Relaxed structures: Pnma Cr3C2(001) on Pnma La2TiO5(100)

6 cells of Cr3C2(001) on 2 of La2TiO5(100), with [120] along [010]; the film is strained by +1.2% and −3.0% in the plane and +1.1% along its normal. The learned potential PET-MAD placed the film on the substrate, for up to three pairs of terminations. DFT then relaxed up to 6 Å on each side of the interface, with the rest of the substrate held and the rest of the film rigid, and the same atoms of each slab alone.

The interface (48 C, 72 Cr, 32 La, 80 O and 16 Ti atoms), relaxed in r2SCAN+rVV10:
248
Lattice="-7.8388 0 0 -3.9194 -11.378 0 0 0 46.08" pbc="T T F"
O -10.726 -8.722 6.916
O -6.807 -8.722 6.916
O -5.687 -4.516 6.918
O -1.767 -4.516 6.918
La -6.833 -2.746 7.619
La -2.913 -2.746 7.619
La -6.818 -6.431 7.769
La -2.898 -6.431 7.769
Ti -10.745 -9.715 8.333
Ti -6.826 -9.715 8.333
O -6.835 -0.351 8.536
O -2.916 -0.351 8.536
O -8.798 -9.856 8.918
O -4.878 -9.856 8.918
O -4.918 -2.639 8.919
O -0.999 -2.639 8.919
O -8.827 -6.183 9.163
O -4.907 -6.183 9.163
O -6.923 -4.359 9.38
O -3.004 -4.359 9.38
O -6.84 -8.206 9.48
O -2.921 -8.206 9.48
Ti -8.867 -4.386 9.754
Ti -4.947 -4.386 9.754
La -4.886 -0.537 10.166
La -0.966 -0.537 10.166
La -8.805 -8.111 10.77
La -4.886 -8.111 10.77
O -8.847 -4.174 11.5
O -4.928 -4.174 11.5
O -6.852 -1.176 11.63
O -2.933 -1.176 11.63
O -8.819 -10.214 11.884
O -4.899 -10.214 11.884
O -6.859 -7.623 12.2
O -2.939 -7.623 12.2
La -6.859 -3.247 12.844
La -2.939 -3.247 12.844
La -10.778 -10.682 13.286
La -6.859 -10.682 13.286
Ti -6.859 -7.144 13.919
Ti -2.939 -7.144 13.919
O -8.819 -3.085 14.2
O -4.899 -3.085 14.2
O -6.859 -5.298 14.287
O -2.939 -5.298 14.287
O -8.819 -7.106 14.406
O -4.899 -7.106 14.406
O -6.859 -1.417 14.676
O -2.939 -1.417 14.676
O -8.819 -10.988 14.795
O -4.899 -10.988 14.795
O -10.778 -8.774 14.881
O -6.859 -8.774 14.881
Ti -4.899 -1.455 15.162
Ti -0.98 -1.455 15.162
La -8.819 -4.993 15.796
La -4.899 -4.993 15.796
La -8.819 -8.936 16.237
La -4.899 -8.936 16.237
O -4.899 -1.934 16.881
O -0.98 -1.934 16.881
O -6.859 -4.526 17.198
O -2.939 -4.526 17.198
O -8.819 -6.853 17.382
O -4.899 -6.853 17.382
O -10.778 -9.444 17.698
O -6.859 -9.444 17.698
La -6.859 -2.442 18.342
La -2.939 -2.442 18.342
La -6.859 -6.385 18.784
La -2.939 -6.385 18.784
Ti -10.778 -9.923 19.417
Ti -6.859 -9.923 19.417
O -4.899 -2.604 19.698
O -0.98 -2.604 19.698
O -6.859 -0.391 19.785
O -2.939 -0.391 19.785
O -8.819 -9.961 19.904
O -4.899 -9.961 19.904
O -6.859 -4.272 20.174
O -2.939 -4.272 20.174
O -8.819 -6.08 20.293
O -4.899 -6.08 20.293
O -6.859 -8.293 20.379
O -2.939 -8.293 20.379
Ti -8.819 -4.234 20.66
Ti -4.899 -4.234 20.66
La -4.899 -0.696 21.294
La -0.98 -0.696 21.294
La -8.819 -8.131 21.735
La -4.899 -8.131 21.735
O -8.819 -3.755 22.379
O -4.899 -3.755 22.379
O -6.863 -1.203 22.666
O -2.924 -1.206 22.688
O -8.794 -10.219 22.897
O -4.896 -10.234 22.906
O -2.992 -7.365 23.092
O -6.819 -7.299 23.092
La -6.884 -3.239 23.856
La -2.908 -3.237 23.868
La -6.809 -10.866 24.339
La -10.771 -10.812 24.276
Ti -6.864 -7.065 24.836
Ti -2.97 -7.068 24.829
O -8.84 -7.086 25.141
O -4.899 -3.09 25.148
O -8.814 -3.034 25.343
O -4.913 -6.989 25.354
O -6.901 -5.236 25.428
O -2.908 -5.225 25.369
O -6.783 -8.785 25.645
O -8.81 -11.091 25.745
O -10.826 -8.767 25.675
O -6.806 -1.448 25.665
O -2.993 -1.503 25.794
O -4.842 -11.105 25.864
Ti -4.811 -1.551 26.278
Ti -0.71 -1.509 26.474
La -4.898 -4.898 26.679
La -8.79 -8.986 26.834
La -8.849 -4.995 26.798
La -4.862 -8.989 27.094
O -8.183 -6.967 27.805
O -5.047 -2.451 27.878
O -7.743 -2.702 27.964
O -3.626 -6.461 28.113
Cr -1.268 -2.197 29.294
Cr -6.572 -1.618 29.31
Cr -3.29 -0.157 29.376
Cr -4.805 -11.192 29.541
C -3.44 -9.843 29.457
Cr -3.264 -7.832 29.529
Cr -8.582 -7.287 29.509
Cr -5.104 -6.07 29.481
Cr -7.271 -3.973 29.451
Cr -4.625 -3.383 29.534
Cr -9.278 -9.652 29.574
Cr -6.784 -9.312 29.626
C -5.373 -8.001 29.595
Cr -2.778 -5.448 29.567
C -9.222 -4.173 29.663
C -5.195 -0.196 29.825
C -3.099 -2.025 29.889
C -6.947 -5.753 29.968
C -6.077 -2.941 30.784
C -8.065 -1.091 30.818
C -6.103 -10.569 30.923
C -8.066 -8.646 30.939
C -9.995 -6.744 30.891
C -4.095 -4.836 30.865
Cr -10.589 -11.077 31.05
Cr -4.63 -9.167 31.057
Cr -6.612 -7.288 31.1
Cr -8.536 -5.389 31.123
Cr -2.657 -3.471 31.114
Cr -4.638 -1.596 31.096
Cr -6.003 -4.828 31.518
Cr -8.013 -2.954 31.482
Cr -2.171 -1.095 31.527
Cr -8.064 -10.57 31.551
Cr -9.965 -8.649 31.591
Cr -4.088 -6.758 31.568
C -3.743 -10.199 32.589
C -5.682 -8.295 32.6
C -1.776 -4.511 32.633
C -5.725 -0.727 32.609
C -7.689 -6.432 32.672
C -3.759 -2.629 32.659
Cr -5.845 -10.33 32.934
Cr -9.78 -6.543 32.948
Cr -3.896 -4.647 32.932
Cr -5.891 -2.762 32.886
Cr -7.823 -0.87 32.909
Cr -7.808 -8.44 32.962
Cr -9.784 -10.353 33.472
Cr -3.899 -8.444 33.478
Cr -5.854 -6.537 33.469
Cr -7.816 -4.653 33.481
Cr -1.933 -2.757 33.482
Cr -3.9 -0.858 33.475
C -7.673 -10.212 33.768
C -9.637 -8.317 33.783
C -3.751 -6.411 33.792
C -5.711 -4.511 33.761
C -7.669 -2.617 33.777
C -1.783 -0.719 33.761
Cr -4.092 -10.536 34.913
Cr -6.051 -8.64 34.913
Cr -8.011 -6.743 34.913
Cr -2.132 -4.847 34.913
Cr -4.092 -2.951 34.913
Cr -6.051 -1.054 34.913
Cr -6.566 -11.033 35.299
Cr -8.526 -9.136 35.299
Cr -2.647 -7.24 35.299
Cr -4.606 -5.344 35.299
Cr -6.566 -3.447 35.299
Cr -0.687 -1.551 35.299
C -9.994 -10.53 35.504
C -4.115 -8.633 35.504
C -6.075 -6.737 35.504
C -8.034 -4.841 35.504
C -2.156 -2.945 35.504
C -4.115 -1.048 35.504
C -7.163 -9.716 36.673
C -9.123 -7.819 36.673
C -3.244 -5.923 36.673
C -5.203 -4.027 36.673
C -7.163 -2.13 36.673
C -1.284 -0.234 36.673
Cr -8.617 -11.093 36.888
Cr -10.577 -9.197 36.888
Cr -4.698 -7.301 36.888
Cr -6.658 -5.404 36.888
Cr -8.617 -3.508 36.888
Cr -2.738 -1.612 36.888
Cr -5.196 -9.676 37.112
Cr -7.155 -7.78 37.112
Cr -9.115 -5.884 37.112
Cr -3.236 -3.987 37.112
Cr -5.196 -2.091 37.112
Cr -7.155 -0.195 37.112
C -9.38 -9.939 38.47
C -3.501 -8.042 38.47
C -5.461 -6.146 38.47
C -7.42 -4.25 38.47
C -1.541 -2.353 38.47
C -3.501 -0.457 38.47
Cr -7.309 -9.861 38.661
Cr -9.268 -7.964 38.661
Cr -3.389 -6.068 38.661
Cr -5.349 -4.172 38.661
Cr -7.309 -2.275 38.661
Cr -1.429 -0.379 38.661
Cr -3.493 -9.918 39.049
Cr -5.452 -8.022 39.049
Cr -7.412 -6.125 39.049
Cr -1.533 -4.229 39.049
Cr -3.493 -2.333 39.049
Cr -5.452 -0.436 39.049
C -5.441 -9.93 39.21
C -7.401 -8.034 39.21
C -9.36 -6.137 39.21
C -3.481 -4.241 39.21
C -5.441 -2.345 39.21
C -7.401 -0.448 39.21

The strained slab of Pnma Cr3C2(001) alone (48 C and 72 Cr atoms), relaxed in r2SCAN+rVV10:
120
Lattice="-7.8388 0 0 -3.9194 -11.378 0 0 0 23.04" pbc="T T F"
Cr -9.078 -9.68 6.631
Cr -3.199 -7.784 6.631
Cr -5.159 -5.888 6.631
Cr -7.118 -3.991 6.631
Cr -1.239 -2.095 6.631
Cr -3.199 -0.199 6.631
Cr -4.671 -11.082 6.808
Cr -6.63 -9.185 6.808
Cr -8.59 -7.289 6.808
Cr -2.711 -5.393 6.808
Cr -4.671 -3.496 6.808
Cr -6.63 -1.6 6.808
C -11.012 -9.681 7.031
C -5.133 -7.785 7.031
C -7.092 -5.889 7.031
C -9.052 -3.993 7.031
C -3.173 -2.096 7.031
C -5.133 -0.2 7.031
C -6.053 -10.524 8.089
C -8.013 -8.628 8.089
C -9.973 -6.732 8.089
C -4.093 -4.835 8.089
C -6.053 -2.939 8.089
C -8.013 -1.043 8.089
Cr -10.492 -11.064 8.35
Cr -4.614 -9.168 8.35
Cr -6.573 -7.271 8.35
Cr -8.533 -5.375 8.35
Cr -2.654 -3.479 8.35
Cr -4.614 -1.582 8.35
Cr -8.008 -10.55 8.666
Cr -9.968 -8.654 8.666
Cr -4.089 -6.758 8.666
Cr -6.048 -4.861 8.666
Cr -8.008 -2.965 8.666
Cr -2.129 -1.069 8.666
C -3.754 -10.232 9.877
C -5.714 -8.335 9.877
C -7.674 -6.439 9.877
C -1.795 -4.543 9.877
C -3.754 -2.646 9.877
C -5.714 -0.75 9.877
Cr -5.869 -10.367 10.144
Cr -7.828 -8.471 10.144
Cr -9.788 -6.575 10.144
Cr -3.909 -4.678 10.144
Cr -5.869 -2.782 10.144
Cr -7.828 -0.886 10.144
Cr -9.772 -10.355 10.7
Cr -3.893 -8.459 10.7
Cr -5.853 -6.563 10.7
Cr -7.812 -4.666 10.7
Cr -1.933 -2.77 10.7
Cr -3.893 -0.874 10.7
C -7.674 -10.228 10.985
C -9.634 -8.332 10.985
C -3.755 -6.435 10.985
C -5.714 -4.539 10.985
C -7.674 -2.643 10.985
C -1.795 -0.746 10.985
Cr -4.084 -10.551 12.129
Cr -6.044 -8.654 12.129
Cr -8.004 -6.758 12.129
Cr -2.124 -4.862 12.129
Cr -4.084 -2.965 12.129
Cr -6.044 -1.069 12.129
Cr -6.559 -11.047 12.515
Cr -8.518 -9.151 12.515
Cr -2.639 -7.255 12.515
Cr -4.599 -5.358 12.515
Cr -6.559 -3.462 12.515
Cr -0.679 -1.566 12.515
C -9.987 -10.544 12.72
C -4.108 -8.648 12.72
C -6.067 -6.752 12.72
C -8.027 -4.856 12.72
C -2.148 -2.959 12.72
C -4.108 -1.063 12.72
C -7.155 -9.73 13.889
C -9.115 -7.834 13.889
C -3.236 -5.938 13.889
C -5.196 -4.041 13.889
C -7.155 -2.145 13.889
C -1.276 -0.249 13.889
Cr -8.61 -11.108 14.104
Cr -10.569 -9.212 14.104
Cr -4.69 -7.315 14.104
Cr -6.65 -5.419 14.104
Cr -8.61 -3.523 14.104
Cr -2.731 -1.626 14.104
Cr -5.188 -9.691 14.328
Cr -7.148 -7.795 14.328
Cr -9.107 -5.899 14.328
Cr -3.228 -4.002 14.328
Cr -5.188 -2.106 14.328
Cr -7.148 -0.209 14.328
C -9.373 -9.953 15.686
C -3.493 -8.057 15.686
C -5.453 -6.161 15.686
C -7.413 -4.264 15.686
C -1.534 -2.368 15.686
C -3.493 -0.472 15.686
Cr -7.301 -9.875 15.877
Cr -9.26 -7.979 15.877
Cr -3.381 -6.083 15.877
Cr -5.341 -4.186 15.877
Cr -7.301 -2.29 15.877
Cr -1.422 -0.394 15.877
Cr -3.485 -9.933 16.265
Cr -5.445 -8.036 16.265
Cr -7.404 -6.14 16.265
Cr -1.525 -4.244 16.265
Cr -3.485 -2.347 16.265
Cr -5.445 -0.451 16.265
C -5.433 -9.945 16.426
C -7.393 -8.048 16.426
C -9.353 -6.152 16.426
C -3.474 -4.256 16.426
C -5.433 -2.359 16.426
C -7.393 -0.463 16.426

The interface (48 C, 72 Cr, 32 La, 80 O and 16 Ti atoms), relaxed in r2SCAN+rVV10:
248
Lattice="-7.8388 0 0 -3.9194 -11.378 0 0 0 46.08" pbc="T T F"
O -10.726 -8.722 6.822
O -6.807 -8.722 6.822
O -5.687 -4.516 6.823
O -1.767 -4.516 6.823
La -6.833 -2.746 7.524
La -2.913 -2.746 7.524
La -6.818 -6.431 7.675
La -2.898 -6.431 7.675
Ti -10.745 -9.715 8.238
Ti -6.826 -9.715 8.238
O -6.835 -0.351 8.441
O -2.916 -0.351 8.441
O -8.798 -9.856 8.824
O -4.878 -9.856 8.824
O -4.918 -2.639 8.825
O -0.999 -2.639 8.825
O -8.827 -6.183 9.069
O -4.907 -6.183 9.069
O -6.923 -4.359 9.286
O -3.004 -4.359 9.286
O -6.84 -8.206 9.386
O -2.921 -8.206 9.386
Ti -8.867 -4.386 9.66
Ti -4.947 -4.386 9.66
La -4.886 -0.537 10.072
La -0.966 -0.537 10.072
La -8.805 -8.111 10.675
La -4.886 -8.111 10.675
O -8.847 -4.174 11.406
O -4.928 -4.174 11.406
O -6.852 -1.176 11.535
O -2.933 -1.176 11.535
O -8.819 -10.214 11.789
O -4.899 -10.214 11.789
O -6.859 -7.623 12.105
O -2.939 -7.623 12.105
La -6.859 -3.247 12.75
La -2.939 -3.247 12.75
La -10.778 -10.682 13.191
La -6.859 -10.682 13.191
Ti -6.859 -7.144 13.824
Ti -2.939 -7.144 13.824
O -8.819 -3.085 14.106
O -4.899 -3.085 14.106
O -6.859 -5.298 14.192
O -2.939 -5.298 14.192
O -8.819 -7.106 14.311
O -4.899 -7.106 14.311
O -6.859 -1.417 14.581
O -2.939 -1.417 14.581
O -8.819 -10.988 14.7
O -4.899 -10.988 14.7
O -10.778 -8.774 14.787
O -6.859 -8.774 14.787
Ti -4.899 -1.455 15.068
Ti -0.98 -1.455 15.068
La -8.819 -4.993 15.701
La -4.899 -4.993 15.701
La -8.819 -8.936 16.142
La -4.899 -8.936 16.142
O -4.899 -1.934 16.787
O -0.98 -1.934 16.787
O -6.859 -4.526 17.103
O -2.939 -4.526 17.103
O -8.819 -6.853 17.287
O -4.899 -6.853 17.287
O -10.778 -9.444 17.603
O -6.859 -9.444 17.603
La -6.859 -2.442 18.248
La -2.939 -2.442 18.248
La -6.859 -6.385 18.689
La -2.939 -6.385 18.689
Ti -10.778 -9.923 19.322
Ti -6.859 -9.923 19.322
O -4.899 -2.604 19.604
O -0.98 -2.604 19.604
O -6.859 -0.391 19.69
O -2.939 -0.391 19.69
O -8.819 -9.961 19.809
O -4.899 -9.961 19.809
O -6.859 -4.272 20.079
O -2.939 -4.272 20.079
O -8.819 -6.08 20.198
O -4.899 -6.08 20.198
O -6.859 -8.293 20.284
O -2.939 -8.293 20.284
Ti -8.819 -4.234 20.566
Ti -4.899 -4.234 20.566
La -4.899 -0.696 21.199
La -0.98 -0.696 21.199
La -8.819 -8.131 21.64
La -4.899 -8.131 21.64
O -8.819 -3.755 22.285
O -4.899 -3.755 22.285
O -6.861 -1.17 22.584
O -2.933 -1.178 22.572
O -8.81 -10.227 22.828
O -4.885 -10.209 22.81
O -6.948 -7.483 23.081
O -2.893 -7.42 23.114
La -6.847 -3.258 23.714
La -2.942 -3.276 23.72
La -10.768 -10.789 24.238
La -6.823 -10.762 24.205
Ti -6.872 -7.072 24.805
Ti -3.039 -7.075 24.854
O -4.964 -7.078 25.038
O -8.813 -3.126 25.017
O -4.893 -3.094 25.058
O -6.916 -5.234 25.23
O -3.002 -5.251 25.358
O -8.852 -7.059 25.464
O -2.894 -1.462 25.494
O -6.848 -1.486 25.591
O -10.829 -8.795 25.73
O -4.883 -11.059 25.772
O -8.784 -11.038 25.791
O -6.845 -8.759 25.758
Ti -0.857 -1.585 26.094
Ti -4.697 -1.579 26.152
La -8.851 -4.868 26.735
La -5.027 -4.879 26.758
La -8.827 -8.978 26.893
La -4.926 -8.975 27.107
O -0.891 -2.548 27.597
O -4.374 -6.861 27.656
O -4.46 -2.391 27.68
O -7.149 -5.537 28.105
C -6.26 -10.208 29.441
C -8.203 -8.334 29.529
Cr -4.227 -6.494 29.504
C -2.295 -6.426 29.482
C -4.366 -4.592 29.505
C -6.358 -2.69 29.521
Cr -8.276 -2.607 29.519
Cr -6.344 -4.608 29.574
Cr -2.376 -0.715 29.642
C -0.407 -0.723 29.556
Cr -8.217 -10.245 29.709
Cr -10.153 -8.366 29.687
Cr -8.239 -6.455 29.908
Cr -4.45 -2.707 29.858
Cr -4.37 -10.289 30.048
Cr -2.46 -4.602 30.033
Cr -6.367 -0.817 30.022
Cr -6.339 -8.402 30.089
C -2.358 -2.631 30.235
C -4.325 -0.746 30.227
C -10.176 -10.228 30.279
C -4.274 -8.307 30.276
C -8.244 -4.455 30.335
C -6.156 -6.435 30.366
Cr -6.484 -10.473 31.602
Cr -8.451 -8.528 31.607
Cr -2.553 -6.662 31.576
Cr -4.569 -4.773 31.55
Cr -6.506 -2.874 31.57
Cr -0.631 -0.993 31.588
Cr -8.966 -10.951 31.825
Cr -10.91 -9.045 31.826
Cr -5.024 -7.154 31.825
Cr -7.014 -5.25 31.801
Cr -8.991 -3.35 31.797
Cr -3.13 -1.489 31.764
C -8.459 -6.633 32.045
C -2.606 -4.753 32.027
C -4.575 -2.872 32.048
C -6.513 -0.96 32.039
C -4.545 -10.442 32.056
C -6.495 -8.549 32.063
C -9.535 -9.608 33.188
C -3.645 -7.715 33.197
C -5.621 -5.817 33.194
C -7.59 -3.92 33.187
C -1.723 -2.026 33.182
C -3.661 -0.14 33.177
Cr -11.008 -11.008 33.411
Cr -5.117 -9.106 33.417
Cr -7.076 -7.203 33.409
Cr -9.05 -5.304 33.402
Cr -3.174 -3.418 33.395
Cr -5.128 -1.522 33.399
Cr -7.596 -9.604 33.749
Cr -3.682 -5.805 33.746
Cr -5.645 -3.913 33.735
Cr -7.606 -2.018 33.748
Cr -1.726 -0.129 33.745
Cr -9.559 -7.7 33.763
C -4.006 -9.915 34.93
C -5.966 -8.019 34.93
C -7.925 -6.123 34.93
C -2.046 -4.226 34.93
C -4.006 -2.33 34.93
C -5.966 -0.434 34.93
Cr -9.738 -9.786 35.212
Cr -3.859 -7.89 35.212
Cr -5.819 -5.994 35.212
Cr -7.779 -4.097 35.212
Cr -1.9 -2.201 35.212
Cr -3.859 -0.305 35.212
Cr -5.827 -9.791 35.756
Cr -7.787 -7.895 35.756
Cr -9.746 -5.998 35.756
Cr -3.867 -4.102 35.756
Cr -5.827 -2.206 35.756
Cr -7.787 -0.309 35.756
C -7.925 -9.917 36.032
C -9.885 -8.02 36.032
C -4.006 -6.124 36.032
C -5.966 -4.228 36.032
C -7.925 -2.331 36.032
C -2.046 -0.435 36.032
Cr -3.655 -9.575 37.217
Cr -5.615 -7.679 37.217
Cr -7.575 -5.783 37.217
Cr -1.696 -3.886 37.217
Cr -3.655 -1.99 37.217
Cr -5.615 -0.094 37.217
Cr -7.061 -10.962 37.595
Cr -9.021 -9.066 37.595
Cr -3.142 -7.169 37.595
Cr -5.102 -5.273 37.595
Cr -7.061 -3.377 37.595
Cr -1.182 -1.48 37.595
C -5.611 -9.608 37.809
C -7.571 -7.712 37.809
C -9.531 -5.815 37.809
C -3.651 -3.919 37.809
C -5.611 -2.023 37.809
C -7.571 -0.126 37.809
C -8.489 -10.452 38.867
C -10.448 -8.556 38.867
C -4.569 -6.659 38.867
C -6.529 -4.763 38.867
C -8.489 -2.866 38.867
C -2.609 -0.97 38.867
Cr -5.025 -10.931 39.112
Cr -6.984 -9.035 39.112
Cr -8.944 -7.139 39.112
Cr -3.065 -5.242 39.112
Cr -5.025 -3.346 39.112
Cr -6.984 -1.45 39.112
Cr -10.42 -10.456 39.281
Cr -4.541 -8.56 39.281
Cr -6.501 -6.663 39.281
Cr -8.46 -4.767 39.281
Cr -2.581 -2.871 39.281
Cr -4.541 -0.974 39.281

The strained slab of Pnma Cr3C2(001) alone (48 C and 72 Cr atoms), relaxed in r2SCAN+rVV10:
120
Lattice="-7.8388 0 0 -3.9194 -11.378 0 0 0 23.04" pbc="T T F"
C -6.375 -10.288 6.655
C -8.335 -8.392 6.655
C -2.456 -6.495 6.655
C -4.415 -4.599 6.655
C -6.375 -2.703 6.655
C -0.496 -0.806 6.655
Cr -8.307 -10.284 6.808
Cr -10.267 -8.387 6.808
Cr -4.388 -6.491 6.808
Cr -6.347 -4.595 6.808
Cr -8.307 -2.698 6.808
Cr -2.428 -0.802 6.808
Cr -4.499 -10.35 7.161
Cr -6.458 -8.454 7.161
Cr -8.418 -6.558 7.161
Cr -2.539 -4.661 7.161
Cr -4.499 -2.765 7.161
Cr -6.458 -0.869 7.161
C -10.276 -10.276 7.39
C -4.397 -8.38 7.39
C -6.357 -6.483 7.39
C -8.317 -4.587 7.39
C -2.438 -2.691 7.39
C -4.397 -0.794 7.39
Cr -6.581 -10.498 8.74
Cr -8.54 -8.602 8.74
Cr -2.661 -6.706 8.74
Cr -4.621 -4.809 8.74
Cr -6.581 -2.913 8.74
Cr -0.702 -1.017 8.74
Cr -9.053 -10.988 8.941
Cr -3.174 -9.092 8.941
Cr -5.134 -7.195 8.941
Cr -7.093 -5.299 8.941
Cr -1.214 -3.403 8.941
Cr -3.174 -1.506 8.941
C -4.627 -10.476 9.184
C -6.586 -8.58 9.184
C -8.546 -6.684 9.184
C -2.667 -4.787 9.184
C -4.627 -2.891 9.184
C -6.586 -0.995 9.184
C -9.63 -9.657 10.323
C -3.751 -7.761 10.323
C -5.71 -5.865 10.323
C -7.67 -3.968 10.323
C -1.791 -2.072 10.323
C -3.751 -0.176 10.323
Cr -11.09 -11.046 10.544
Cr -5.211 -9.149 10.544
Cr -7.171 -7.253 10.544
Cr -9.13 -5.357 10.544
Cr -3.251 -3.46 10.544
Cr -5.211 -1.564 10.544
Cr -7.691 -9.649 10.9
Cr -9.65 -7.753 10.9
Cr -3.771 -5.856 10.9
Cr -5.731 -3.96 10.9
Cr -7.691 -2.063 10.9
Cr -1.812 -0.167 10.9
C -4.096 -9.964 12.07
C -6.055 -8.068 12.07
C -8.015 -6.171 12.07
C -2.136 -4.275 12.07
C -4.096 -2.379 12.07
C -6.055 -0.482 12.07
Cr -9.828 -9.835 12.352
Cr -3.949 -7.939 12.352
Cr -5.909 -6.042 12.352
Cr -7.868 -4.146 12.352
Cr -1.989 -2.25 12.352
Cr -3.949 -0.353 12.352
Cr -5.917 -9.839 12.896
Cr -7.876 -7.943 12.896
Cr -9.836 -6.047 12.896
Cr -3.957 -4.15 12.896
Cr -5.917 -2.254 12.896
Cr -7.876 -0.358 12.896
C -8.015 -9.965 13.172
C -9.975 -8.069 13.172
C -4.096 -6.172 13.172
C -6.055 -4.276 13.172
C -8.015 -2.38 13.172
C -2.136 -0.483 13.172
Cr -3.745 -9.624 14.357
Cr -5.705 -7.727 14.357
Cr -7.664 -5.831 14.357
Cr -1.785 -3.935 14.357
Cr -3.745 -2.038 14.357
Cr -5.705 -0.142 14.357
Cr -7.151 -11.01 14.735
Cr -9.111 -9.114 14.735
Cr -3.232 -7.218 14.735
Cr -5.191 -5.321 14.735
Cr -7.151 -3.425 14.735
Cr -1.272 -1.529 14.735
C -5.701 -9.656 14.949
C -7.66 -7.76 14.949
C -9.62 -5.864 14.949
C -3.741 -3.967 14.949
C -5.701 -2.071 14.949
C -7.66 -0.175 14.949
C -8.578 -10.5 16.007
C -10.538 -8.604 16.007
C -4.659 -6.708 16.007
C -6.618 -4.811 16.007
C -8.578 -2.915 16.007
C -2.699 -1.019 16.007
Cr -5.114 -10.98 16.253
Cr -7.074 -9.084 16.253
Cr -9.034 -7.187 16.253
Cr -3.155 -5.291 16.253
Cr -5.114 -3.395 16.253
Cr -7.074 -1.498 16.253
Cr -10.51 -10.505 16.422
Cr -4.631 -8.608 16.422
Cr -6.59 -6.712 16.422
Cr -8.55 -4.816 16.422
Cr -2.671 -2.919 16.422
Cr -4.631 -1.023 16.422
